Relaxed structures from a DFT study of an O vacancy near the interface of HfO2/SiO2 on Si(001)

They can include metastable forms and reference structures, such as a clean host or a free molecule. Learned potentials proposed many of the starting structures, and made any amorphous part.

A reaction's end (H7Hf33NO129Si122), relaxed in r2SCAN:
292
Lattice="10.8885 0 0 0 10.8885 0 1.0762 -0.3654 37.9438" pbc="T T T"
O 2.829 2.733 0.124
O 8.288 8.119 0.175
Si 9.44 9.267 0.245
Si 4.013 3.853 0.272
Si 1.569 1.734 0.4
Si 1.977 7.043 0.36
Si 4.071 9.387 0.399
Si 7.177 6.971 0.475
Si 7.489 1.796 0.55
Si 9.155 3.579 0.586
Si 0.212 8.14 1.526
Si 2.795 0.05 1.596
Si 5.647 2.774 1.634
Si 8.458 0.017 1.696
Si 3.003 5.46 1.704
Si 5.603 8.193 1.719
Si 0.073 2.763 1.833
Si 8.278 5.384 1.779
Si 4.237 1.378 2.958
Si 9.748 6.794 2.983
Si 1.495 9.53 2.981
Si 7 9.573 3.024
Si 6.893 4.102 3.139
Si 1.528 4.159 3.052
Si 4.311 6.805 3.11
Si 9.752 1.296 3.176
Si 5.592 0.024 4.363
Si 2.891 2.737 4.359
Si 8.313 2.704 4.422
Si 0.177 5.488 4.423
Si 2.876 8.187 4.368
Si 8.363 8.167 4.353
Si 5.608 5.463 4.515
Si 0.219 10.834 4.477
Si 4.245 9.543 5.744
Si 1.566 1.373 5.772
Si 6.94 1.362 5.763
Si 4.209 4.081 5.785
Si 9.692 4.091 5.758
Si 1.526 6.846 5.765
Si 7.013 6.836 5.788
Si 9.693 9.498 5.78
Si 2.908 0.016 7.142
Si 8.314 -0.005 7.098
Si 5.594 2.729 7.12
Si 11.057 2.726 7.117
Si 2.861 5.469 7.119
Si 8.351 5.453 7.145
Si 5.609 8.185 7.123
Si 11.05 8.158 7.149
Si 4.27 1.377 8.505
Si 9.664 1.363 8.461
Si 1.51 4.115 8.481
Si 6.949 4.092 8.477
Si 4.228 6.814 8.483
Si 9.7 6.805 8.526
Si 1.521 9.532 8.484
Si 6.981 9.534 8.485
Si 5.642 0.008 9.844
Si 11.001 -0.023 9.813
Si 8.298 2.722 9.831
Si 2.903 2.778 9.818
Si 5.592 5.453 9.84
Si 11.048 5.442 9.884
Si 2.875 8.176 9.861
Si 8.323 8.172 9.867
Si 1.503 1.379 11.056
Si 6.981 1.351 11.238
Si 4.256 4.114 11.245
Si 9.632 4.087 11.199
Si 1.496 6.833 11.247
Si 6.937 6.81 11.208
Si 4.293 9.53 11.185
Si 9.662 9.531 11.259
Si 2.884 0.064 12.384
Si 11.02 2.66 12.431
Si 5.602 2.693 12.589
Si 2.907 5.521 12.595
Si 8.278 5.466 12.581
Si 5.649 8.194 12.614
Si 10.986 8.154 12.647
Si 8.295 -0.017 12.656
Si 1.446 4.083 13.718
Si 1.618 9.577 13.763
Si 4.186 1.329 13.879
Si 9.772 1.298 13.926
Si 6.972 4.016 13.961
Si 4.226 6.919 14.021
Si 9.518 6.863 14.046
Si 6.959 9.539 14.109
Si 2.569 2.551 15.043
Si 10.827 5.23 15.064
Si 0.554 0.176 15.198
Si 8.705 2.933 15.177
Si 5.804 5.652 15.177
Si 3.283 8.778 15.21
Si 5.041 10.446 15.174
H 7.118 6.474 15.261
O 1.53 1.422 15.624
O 9.772 4.089 15.675
Si 8.005 8.027 15.713
H 0.765 5.826 16.138
O 3.09 3.343 16.372
O 8.177 2.161 16.519
H 5.309 0.027 16.566
O 11.243 10.253 16.619
O 5.317 5.47 16.726
N 6.543 8.168 16.717
O 2.538 8.657 16.697
O 9.152 8.088 16.927
H 6.567 9.038 17.246
H 6.383 7.423 17.389
Si 1.356 9.373 17.569
Si 2.646 3.404 17.927
O 6.516 3.524 17.936
Si 7.907 2.696 18.02
O 10.107 5.909 18.042
O 1.118 3.976 18.065
Si 5.391 4.661 18.117
Si 9.915 7.508 18.228
O 11.35 8.249 18.32
O 9.275 3.457 18.493
O 2.763 1.939 18.578
O 3.879 4.269 18.573
Si 10.557 4.474 18.659
O 2.062 10.296 18.696
O 7.511 1.477 18.978
O 6.011 5.592 19.291
Si 2.147 0.796 19.526
O 9.077 7.75 19.635
O 0.639 1.303 19.89
O 6.735 10.051 19.983
O 10.784 4.691 20.235
Si 7.605 0.525 20.265
O 9.205 0.251 20.436
Si 6.432 5.192 20.811
O 3.008 0.612 20.876
Si 10.462 1.038 21.053
O 7.872 4.527 21.082
Si 9.245 7.992 21.234
Hf 6.042 8.803 21.331
O 5.316 4.163 21.423
O 6.425 6.663 21.514
O 10.399 8.964 21.618
O 7.148 1.184 21.658
O 3.289 5.764 21.663
Hf 9.76 4.46 21.838
O 10.075 2.41 21.906
O 4.186 8.234 21.868
O 9.366 6.576 22.078
O 7.902 8.565 22.063
O 2.887 3.151 22.173
Si 3.926 4.373 22.192
O 1.587 7.703 22.153
O 11.127 0.29 22.331
Si 3.053 7.193 22.368
O 5.433 10.283 22.583
Hf 3.191 1.044 22.794
Hf 0.739 9.241 23.134
O 11.33 4.818 23.152
Hf 7.626 6.641 23.337
O 2.635 9.961 23.289
Hf 6.622 0.852 23.545
O 4.947 1.964 23.585
O 1.635 1.822 23.748
O 3.88 4.608 23.85
O 6.507 5.014 23.817
Hf 10.478 1.546 23.953
O 8.449 1.991 24.011
O 8.898 4.87 23.956
O 3.387 7.217 24.044
O 5.919 7.626 24.033
Hf 4.476 9.203 24.135
Hf 1.887 3.835 24.18
Hf 10.468 6.037 24.74
O 11.502 7.832 24.666
O 10.667 10.607 24.728
O 8.769 7.458 24.79
O 6.259 10.153 24.897
Hf 7.54 3.613 25.014
Hf 5.077 5.932 24.981
O 3.756 0.344 25.062
O 11.032 3.078 25.258
O 1.417 5.484 25.473
O 6.619 1.676 25.553
Hf 4.578 2.206 25.726
O 2.754 3.018 25.905
O 5.624 4.019 25.927
Hf 2.193 7.322 26.014
O 3.75 8.78 26.035
O 6.732 6.28 26.32
O 3.796 6.028 26.506
O 8.635 9.773 26.524
O 9.821 5.997 26.611
Hf 6.854 -0.24 26.764
O 1.485 0.781 26.843
Hf 8.33 7.591 26.785
Hf 10.553 10.427 26.787
O 8.027 3.764 26.908
O 1.312 9.125 26.868
Hf 3.05 10.481 26.908
O 9.951 1.458 27.033
Hf 0.964 2.719 27.157
O 4.721 0.897 27.356
O 6.523 8.822 27.559
Hf 6.536 4.92 27.888
O 10.001 7.947 28.021
O 1.979 6.91 28.071
O 7.294 1.136 28.198
O 10.417 3.917 28.203
O 2.263 3.793 28.318
Hf 8.903 2.499 28.379
O 4.929 3.672 28.444
Hf 3.407 5.47 28.491
O 8.048 6.177 28.545
Hf 9.979 5.856 28.752
O 5.25 6.391 28.846
O 2.795 9.729 28.869
O 10.644 10.337 28.868
Hf 0.86 8.515 28.976
Hf 5.619 1.885 29.203
O 0.941 1.868 29.34
O 7.318 3.472 29.401
Hf 5.78 8.333 29.385
O 5.431 10.493 29.662
O 3.746 1.515 29.892
O 11.095 6.937 30.11
Hf 2.369 2.972 30.199
O 9.299 1.887 30.274
O 2.926 5.114 30.376
O 7.393 8.201 30.363
Hf 3.629 10.373 30.522
Hf 10.914 0.491 30.582
O 9.548 4.674 30.732
O 4.42 8.478 30.887
O 0.93 9.365 30.883
O 5.86 2.511 31.235
Hf 7.94 3.25 31.392
O 1.955 0.863 31.596
O 1.062 3.695 31.645
Si 7.719 8.401 31.933
Si 10.584 4.511 31.952
O 3.506 3.38 32.068
O 7.076 4.931 32.063
Hf 11.172 7.872 32.136
O 9.18 7.837 32.193
O 9.889 0.092 32.27
O 2.401 7.217 32.251
O 7.471 9.949 32.302
Si 4.837 2.601 32.508
Hf 2.522 5.189 32.453
O 7.814 1.705 32.615
O 11.242 5.819 32.62
O 6.507 7.59 32.75
O 3.214 9.84 32.695
Si 8.415 0.245 32.912
O 4.267 1.115 32.873
O 4.725 5.945 32.932
Si 2.751 0.478 32.987
Hf 4.06 7.956 32.955
O 9.757 3.598 33.051
Si 6.375 5.937 33.081
O 5.44 3.319 33.842
O 11.189 8.726 33.924
O 1.919 0.779 34.301
O 2.438 5.199 34.413
O 8.259 0.066 34.535
O 7.179 5.83 34.496
Si 9.973 3.441 34.715
O 3.413 7.615 34.809
O 11.498 2.885 35.052
O 8.775 2.513 35.238
O 9.247 7.465 35.227
O 3.476 2.536 35.314
O 9.63 4.915 35.269
Si 1.944 1.957 35.428
Si 5.103 2.796 35.367
Si 2.433 6.453 35.432
Si 10.743 8.139 35.352
Si 7.801 1.243 35.544
O 6.188 1.567 35.508
Si 8.475 6.059 35.461
O 11.814 6.982 35.713
O 5.423 3.801 36.612
O 10.788 9.22 36.594
O 1.84 1.268 36.891
O 2.849 5.881 36.897
O 8.143 0.782 37.044
O 7.846 5.99 36.957
H 5.794 9.595 37.13
H 10.715 3.634 37.199
O 4.062 7.889 37.868

A reaction's end (H7Hf33NO129Si122), relaxed in r2SCAN:
292
Lattice="10.8885 0 0 0 10.8885 0 1.0762 -0.3654 37.9438" pbc="T T T"
O 2.868 2.759 0.119
O 8.333 8.139 0.17
Si 9.478 9.294 0.241
Si 4.05 3.882 0.265
Si 1.609 1.76 0.405
Si 2.022 7.075 0.361
Si 4.12 9.413 0.394
Si 7.218 6.997 0.478
Si 7.53 1.825 0.552
Si 9.202 3.607 0.582
Si 0.261 8.179 1.524
Si 2.848 0.08 1.594
Si 5.694 2.813 1.634
Si 8.508 0.05 1.696
Si 3.053 5.494 1.703
Si 5.652 8.227 1.721
Si 0.121 2.799 1.836
Si 8.332 5.415 1.775
Si 4.291 1.41 2.957
Si 9.804 6.827 2.979
Si 1.55 9.564 2.981
Si 7.053 9.606 3.027
Si 6.95 4.138 3.14
Si 1.582 4.192 3.053
Si 4.366 6.838 3.113
Si 9.805 1.328 3.177
Si 5.651 0.063 4.366
Si 8.371 2.742 4.423
Si 2.951 2.774 4.359
Si 0.237 5.527 4.424
Si 2.935 8.226 4.37
Si 8.424 8.201 4.351
Si 0.281 -0.015 4.477
Si 5.674 5.505 4.519
Si 4.306 9.582 5.75
Si 1.63 1.41 5.776
Si 7.002 1.401 5.765
Si 4.277 4.119 5.782
Si 9.756 4.129 5.76
Si 1.59 6.884 5.767
Si 7.082 6.878 5.796
Si 9.756 9.535 5.775
Si 8.385 0.035 7.093
Si 0.239 2.77 7.12
Si 5.659 2.77 7.124
Si 2.94 5.513 7.114
Si 0.228 8.201 7.148
Si 5.682 8.236 7.13
Si 2.975 0.059 7.151
Si 8.422 5.491 7.153
Si 4.338 1.424 8.518
Si 9.737 1.398 8.459
Si 7.019 4.129 8.482
Si 1.597 4.159 8.474
Si 4.31 6.853 8.483
Si 9.777 6.85 8.53
Si 1.589 9.57 8.49
Si 7.05 9.598 8.494
Si 11.075 0.022 9.822
Si 8.369 2.748 9.829
Si 2.983 2.835 9.834
Si 5.669 5.492 9.849
Si 5.718 0.076 9.869
Si 11.155 5.496 9.873
Si 2.964 8.223 9.855
Si 8.388 8.222 9.861
Si 1.589 1.422 11.064
Si 9.734 4.121 11.144
Si 7.006 6.868 11.207
Si 4.377 9.574 11.189
Si 7.043 1.43 11.289
Si 4.337 4.168 11.277
Si 1.625 6.864 11.251
Si 9.722 9.576 11.258
Si 2.995 0.131 12.393
Si 11.09 2.708 12.418
Si 8.395 5.5 12.5
Si 5.678 8.208 12.634
Si 11.111 8.211 12.593
Si 8.335 0.006 12.676
Si 5.706 2.819 12.675
Si 3.047 5.597 12.658
Si 1.563 4.108 13.687
Si 1.698 9.64 13.734
Si 4.295 1.38 13.923
Si 9.806 1.355 13.896
Si 9.678 6.861 13.93
Si 7.08 4.251 13.997
Si 6.978 9.548 14.128
Si 4.396 6.927 14.172
Si 10.951 5.227 15.038
Si 0.575 0.227 15.127
Si 2.625 2.568 15.052
Si 8.744 2.995 15.138
Si 3.294 8.791 15.216
Si 5.084 10.463 15.236
Si 8.009 7.792 15.382
Si 6.248 5.99 15.483
O 1.572 1.436 15.595
O 9.899 4.079 15.664
H 0.824 5.851 16.147
O 3.05 3.358 16.413
O 8.104 2.286 16.484
H 8.657 5.449 16.535
O 11.172 10.305 16.529
H 5.39 0.007 16.631
O 2.457 8.683 16.67
N 7.678 5.433 16.793
O 5.228 5.5 16.762
H 7.427 4.471 16.936
O 8.716 7.933 16.939
Si 1.24 9.397 17.492
H 7.576 5.896 17.691
Si 2.547 3.389 17.948
Si 7.793 2.646 18.031
O 6.323 3.393 18.009
O 10.058 5.913 18.038
O 1.006 3.936 18.063
Si 5.253 4.639 18.13
O 11.124 8.298 18.137
Si 9.722 7.508 18.16
O 9.133 3.479 18.515
O 2.666 1.916 18.583
O 3.746 4.281 18.625
Si 10.462 4.459 18.664
O 1.909 10.273 18.681
O 7.492 1.365 18.922
O 5.966 5.519 19.304
Si 2.038 0.767 19.517
O 8.967 7.734 19.615
O 11.425 1.288 19.894
O 6.662 10.004 19.994
O 10.7 4.676 20.235
Si 7.531 0.475 20.261
O 9.124 0.206 20.481
Si 6.372 5.137 20.831
O 2.902 0.57 20.866
Si 10.383 1.007 21.071
O 7.811 4.474 21.107
Si 9.177 7.963 21.216
Hf 5.978 8.754 21.334
O 5.254 4.113 21.441
O 6.367 6.618 21.517
O 7.05 1.181 21.623
O 10.351 8.918 21.588
O 3.235 5.729 21.671
O 10.016 2.383 21.923
Hf 9.7 4.429 21.853
O 4.12 8.201 21.869
O 9.297 6.545 22.057
O 7.844 8.535 22.063
O 2.818 3.119 22.177
Si 3.863 4.335 22.202
O 1.527 7.66 22.162
O 11.056 0.253 22.341
Si 2.994 7.157 22.375
O 5.374 10.249 22.576
Hf 3.12 1.007 22.782
Hf 0.675 9.204 23.128
O 11.278 4.794 23.156
Hf 7.575 6.616 23.339
O 2.57 9.925 23.287
Hf 6.559 0.83 23.523
O 4.879 1.93 23.571
O 1.575 1.787 23.752
O 6.456 4.987 23.819
O 3.824 4.571 23.859
Hf 10.421 1.512 23.972
O 8.391 1.958 24.002
O 8.847 4.847 23.958
O 3.335 7.185 24.049
O 5.866 7.6 24.027
Hf 4.42 9.178 24.134
Hf 1.827 3.803 24.185
Hf 10.42 6.01 24.748
O 11.451 7.803 24.669
O 10.616 10.571 24.736
O 8.723 7.435 24.788
O 6.206 10.133 24.887
Hf 7.485 3.584 25.014
Hf 5.026 5.904 24.983
O 3.7 0.312 25.055
O 10.98 3.052 25.265
O 6.56 1.655 25.535
O 1.368 5.457 25.479
Hf 4.523 2.18 25.711
O 2.7 2.99 25.909
O 5.571 3.992 25.93
Hf 2.146 7.297 26.017
O 3.704 8.754 26.035
O 6.686 6.258 26.318
O 3.751 6.005 26.509
O 8.585 9.755 26.521
O 9.775 5.978 26.617
Hf 6.803 -0.257 26.753
O 1.437 0.757 26.848
Hf 8.285 7.574 26.785
Hf 10.505 10.398 26.796
O 7.981 3.743 26.902
O 1.27 9.103 26.869
Hf 3.004 10.458 26.906
O 9.907 1.432 27.032
Hf 0.926 2.697 27.169
O 4.673 0.881 27.347
O 6.478 8.805 27.553
Hf 6.497 4.905 27.892
O 9.962 7.937 28.014
O 1.937 6.891 28.074
O 7.248 1.123 28.185
O 10.373 3.899 28.203
O 2.226 3.781 28.324
Hf 8.861 2.48 28.376
O 4.892 3.665 28.46
Hf 3.372 5.457 28.499
O 8.009 6.166 28.547
Hf 9.941 5.841 28.755
O 5.216 6.381 28.848
O 2.76 9.71 28.866
O 10.606 10.321 28.876
Hf 0.825 8.5 28.978
Hf 5.583 1.87 29.203
O 0.914 1.855 29.345
O 7.289 3.462 29.399
Hf 5.754 8.322 29.389
O 5.395 10.481 29.657
O 3.714 1.5 29.895
O 11.057 6.927 30.11
Hf 2.343 2.962 30.206
O 9.266 1.871 30.269
O 2.894 5.104 30.383
O 7.372 8.208 30.365
Hf 3.591 10.357 30.521
Hf 10.888 0.48 30.586
O 9.528 4.661 30.735
O 4.392 8.466 30.885
O 0.915 9.354 30.883
O 5.839 2.496 31.232
Hf 7.917 3.24 31.393
O 1.932 0.854 31.604
O 1.042 3.681 31.655
Si 7.702 8.401 31.935
Si 10.566 4.501 31.956
O 3.491 3.374 32.072
O 7.062 4.924 32.069
Hf 11.157 7.862 32.139
O 9.164 7.838 32.194
O 9.87 0.088 32.276
O 2.387 7.205 32.254
O 7.453 9.947 32.316
Si 4.822 2.592 32.51
Hf 2.505 5.179 32.465
O 7.797 1.702 32.623
O 11.226 5.81 32.62
O 6.49 7.585 32.748
O 3.197 9.833 32.694
Si 8.398 0.244 32.924
O 4.251 1.108 32.877
O 4.715 5.939 32.944
Si 2.735 0.471 32.993
Hf 4.047 7.948 32.955
O 9.743 3.593 33.058
Si 6.366 5.933 33.09
O 5.439 3.31 33.837
O 11.191 8.724 33.92
O 1.918 0.779 34.314
O 2.426 5.205 34.425
O 8.252 0.07 34.547
O 7.182 5.837 34.5
Si 9.972 3.444 34.721
O 3.404 7.624 34.81
O 11.498 2.886 35.053
O 8.774 2.519 35.247
O 9.251 7.476 35.227
O 3.48 2.548 35.314
O 9.632 4.921 35.269
Si 1.949 1.964 35.435
Si 5.107 2.804 35.37
Si 2.432 6.463 35.442
Si 10.747 8.15 35.354
O 6.188 1.574 35.522
Si 8.48 6.069 35.464
Si 7.802 1.249 35.559
O 11.812 6.99 35.726
O 5.44 3.824 36.598
O 10.806 9.244 36.583
O 1.863 1.286 36.903
O 2.867 5.907 36.905
O 7.865 6.012 36.966
O 8.158 0.796 37.057
H 5.843 9.618 37.125
H 10.764 3.663 37.196
O 4.114 7.911 37.858

A reaction's end (H7Hf33NO129Si122), relaxed in r2SCAN:
292
Lattice="10.8885 0 0 0 10.8885 0 1.0762 -0.3654 37.9438" pbc="T T T"
O 2.845 2.736 0.119
O 8.307 8.121 0.171
Si 9.454 9.274 0.239
Si 4.026 3.86 0.266
Si 1.584 1.739 0.397
Si 1.995 7.05 0.352
Si 4.089 9.391 0.386
Si 7.504 1.804 0.543
Si 7.192 6.976 0.472
Si 9.173 3.585 0.577
Si 0.233 8.149 1.514
Si 2.814 0.054 1.585
Si 5.666 2.784 1.626
Si 8.476 0.026 1.687
Si 3.02 5.468 1.697
Si 5.619 8.2 1.711
Si 0.09 2.771 1.828
Si 8.298 5.389 1.771
Si 4.259 1.381 2.945
Si 1.548 4.164 3.042
Si 9.774 6.8 2.968
Si 1.516 9.533 2.971
Si 7.02 9.58 3.011
Si 6.915 4.108 3.132
Si 4.332 6.81 3.102
Si 9.771 1.301 3.168
Si 2.914 2.741 4.343
Si 8.389 8.174 4.331
Si 5.614 0.03 4.351
Si 8.334 2.71 4.414
Si 0.2 5.494 4.411
Si 2.898 8.192 4.359
Si 5.631 5.471 4.507
Si 0.241 10.838 4.465
Si 9.719 4.097 5.745
Si 4.271 9.548 5.732
Si 1.592 1.375 5.755
Si 6.96 1.366 5.752
Si 4.231 4.083 5.771
Si 1.552 6.848 5.754
Si 7.049 6.845 5.766
Si 9.71 9.505 5.766
Si 2.934 0.022 7.126
Si 8.337 0.004 7.089
Si 5.613 2.729 7.108
Si 11.086 2.729 7.098
Si 2.888 5.469 7.108
Si 8.378 5.46 7.129
Si 5.653 8.195 7.098
Si 11.068 8.161 7.127
Si 9.694 1.373 8.445
Si 4.287 6.811 8.444
Si 4.289 1.383 8.501
Si 1.538 4.108 8.469
Si 6.977 4.092 8.453
Si 9.729 6.808 8.512
Si 1.541 9.536 8.453
Si 7.003 9.55 8.481
Si 5.661 0.025 9.85
Si 11.034 -0.013 9.79
Si 8.332 2.742 9.814
Si 2.926 2.778 9.825
Si 5.624 5.441 9.822
Si 2.927 8.177 9.786
Si 8.351 8.183 9.848
Si 11.076 5.434 9.865
Si 1.518 1.381 11.063
Si 7.005 1.394 11.23
Si 4.292 4.111 11.25
Si 9.649 4.106 11.202
Si 1.604 6.805 11.159
Si 6.973 6.803 11.175
Si 4.276 9.541 11.154
Si 9.707 9.533 11.23
Si 2.891 0.064 12.407
Si 11.016 2.654 12.432
Si 5.588 8.127 12.531
Si 11.135 8.141 12.501
Si 8.341 0.024 12.617
Si 5.649 2.738 12.631
Si 2.946 5.507 12.604
Si 8.307 5.498 12.595
Si 1.485 4.043 13.705
Si 1.605 9.569 13.778
Si 4.199 1.35 13.882
Si 9.734 6.885 13.897
Si 6.785 9.63 13.863
Si 9.778 1.311 13.961
Si 6.978 4.121 14.021
Si 4.26 6.896 14.059
Si 10.899 5.219 15.035
H 7.709 9.003 14.976
Si 2.53 2.487 15.062
Si 8.704 2.978 15.179
Si 3.28 8.762 15.207
Si 5.019 10.452 15.171
Si 0.459 0.071 15.262
Si 5.81 5.706 15.373
Si 9.378 8.727 15.448
O 1.49 1.342 15.565
O 9.78 4.144 15.657
N 7.098 6.676 15.95
H 0.816 5.818 16.127
H 8.004 6.253 16.086
O 3.012 3.261 16.41
H 5.454 -0.051 16.544
O 8.175 2.203 16.522
O 4.945 5.319 16.72
H 6.913 7.31 16.716
O 2.614 8.627 16.731
O 0.498 10.287 16.792
O 9.219 8.14 17
Si 1.47 9.322 17.668
O 6.466 3.559 17.888
Si 7.85 2.727 18.017
Si 2.58 3.302 17.964
O 10.118 5.898 18.025
O 1.059 3.892 18.102
Si 5.258 4.61 18.133
Si 9.987 7.492 18.278
O 0.564 8.167 18.365
O 9.213 3.482 18.515
O 2.699 1.812 18.553
O 3.801 4.123 18.679
Si 10.522 4.459 18.673
O 2.177 10.157 18.856
O 7.446 1.515 18.985
O 5.899 5.562 19.287
Si 2.158 0.715 19.588
O 9.111 7.737 19.648
O 0.631 1.19 19.914
O 6.689 10.076 19.992
O 10.746 4.714 20.244
Si 7.554 0.553 20.267
O 9.153 0.265 20.43
Si 6.381 5.197 20.798
O 3.025 0.634 20.939
Si 10.424 1.016 21.063
O 7.834 4.552 21.07
Si 9.236 7.993 21.248
Hf 6.013 8.816 21.33
O 5.292 4.164 21.453
O 6.388 6.673 21.495
O 10.383 8.974 21.626
O 7.109 1.209 21.666
O 3.269 5.774 21.675
Hf 9.719 4.454 21.84
O 10.055 2.411 21.889
O 4.158 8.25 21.889
O 7.879 8.565 22.048
O 9.351 6.58 22.095
O 2.858 3.163 22.21
Si 3.901 4.383 22.213
O 1.561 7.708 22.171
O 11.061 0.286 22.364
Si 3.027 7.201 22.38
O 5.417 10.29 22.597
Hf 3.178 1.059 22.851
O 11.295 4.811 23.155
Hf 0.714 9.248 23.155
Hf 7.595 6.641 23.325
O 2.605 9.967 23.314
Hf 6.599 0.863 23.556
O 4.935 1.989 23.613
O 1.595 1.826 23.761
O 6.479 5.023 23.824
O 3.852 4.627 23.868
Hf 10.447 1.551 23.969
O 8.421 2.003 24.01
O 8.867 4.87 23.953
O 5.897 7.631 24.032
O 3.363 7.226 24.056
Hf 4.456 9.205 24.137
Hf 1.857 3.843 24.188
Hf 10.438 6.041 24.735
O 11.469 7.839 24.678
O 10.642 10.614 24.749
O 8.735 7.456 24.786
O 6.233 10.16 24.909
Hf 7.515 3.622 25.02
Hf 5.055 5.944 24.991
O 3.733 0.363 25.067
O 11.006 3.088 25.273
O 1.39 5.495 25.471
O 6.604 1.682 25.57
Hf 4.564 2.22 25.755
O 2.733 3.02 25.91
O 5.604 4.031 25.936
Hf 2.168 7.328 26.018
O 3.73 8.788 26.039
O 6.708 6.286 26.33
O 3.771 6.035 26.513
O 8.612 9.774 26.53
O 9.795 6.001 26.608
Hf 6.83 -0.236 26.774
Hf 8.308 7.594 26.785
Hf 10.529 10.427 26.801
O 1.464 0.783 26.853
O 8.008 3.769 26.913
O 1.293 9.13 26.875
Hf 3.029 10.485 26.912
O 9.93 1.459 27.042
Hf 0.945 2.721 27.164
O 4.706 0.89 27.366
O 6.501 8.822 27.564
Hf 6.518 4.923 27.895
O 9.986 7.952 28.018
O 1.956 6.911 28.076
O 7.279 1.137 28.209
O 10.399 3.922 28.208
O 2.247 3.796 28.323
Hf 8.885 2.505 28.385
O 4.913 3.662 28.44
Hf 3.385 5.475 28.494
O 8.031 6.182 28.549
Hf 9.962 5.862 28.752
O 5.231 6.388 28.853
O 2.779 9.73 28.87
O 10.624 10.339 28.881
Hf 0.843 8.519 28.981
Hf 5.606 1.883 29.213
O 0.927 1.872 29.347
O 7.302 3.478 29.407
Hf 5.766 8.331 29.39
O 5.417 10.492 29.67
O 3.732 1.514 29.898
O 11.075 6.943 30.114
Hf 2.357 2.974 30.203
O 9.285 1.893 30.279
O 2.914 5.115 30.381
O 7.381 8.203 30.367
Hf 3.612 10.371 30.525
Hf 10.902 0.497 30.589
O 9.536 4.678 30.734
O 4.403 8.475 30.888
O 0.924 9.368 30.888
O 5.849 2.513 31.239
Hf 7.929 3.254 31.397
O 1.944 0.866 31.602
O 1.051 3.697 31.648
Si 7.708 8.406 31.936
Si 10.573 4.514 31.953
O 3.495 3.383 32.073
O 7.067 4.937 32.066
Hf 11.162 7.874 32.137
O 9.169 7.845 32.199
O 9.877 0.096 32.275
O 2.391 7.218 32.254
O 7.458 9.955 32.303
Si 4.827 2.604 32.511
Hf 2.51 5.191 32.456
O 7.802 1.71 32.622
O 11.231 5.821 32.621
O 3.207 9.842 32.697
O 6.495 7.595 32.754
Si 8.402 0.249 32.915
O 4.258 1.119 32.88
O 4.717 5.948 32.938
Si 2.743 0.48 32.991
Hf 4.051 7.957 32.956
O 9.748 3.6 33.052
Si 6.367 5.942 33.085
O 5.436 3.323 33.842
O 11.19 8.729 33.923
O 1.915 0.78 34.307
O 2.428 5.201 34.416
O 8.25 0.068 34.538
O 7.175 5.836 34.498
Si 9.968 3.443 34.715
O 3.405 7.619 34.811
O 11.494 2.887 35.051
O 8.771 2.516 35.241
O 9.246 7.47 35.227
O 3.473 2.544 35.315
O 9.628 4.918 35.267
Si 1.942 1.963 35.429
Si 5.1 2.802 35.367
Si 2.428 6.456 35.433
Si 10.742 8.144 35.351
Si 7.796 1.246 35.546
O 6.183 1.572 35.512
Si 8.474 6.063 35.459
O 11.81 6.985 35.72
O 5.426 3.812 36.606
O 10.792 9.23 36.588
O 1.845 1.275 36.893
O 2.852 5.883 36.895
O 8.145 0.784 37.044
O 7.851 5.996 36.957
H 5.813 9.598 37.118
H 10.736 3.643 37.192
O 4.084 7.889 37.854
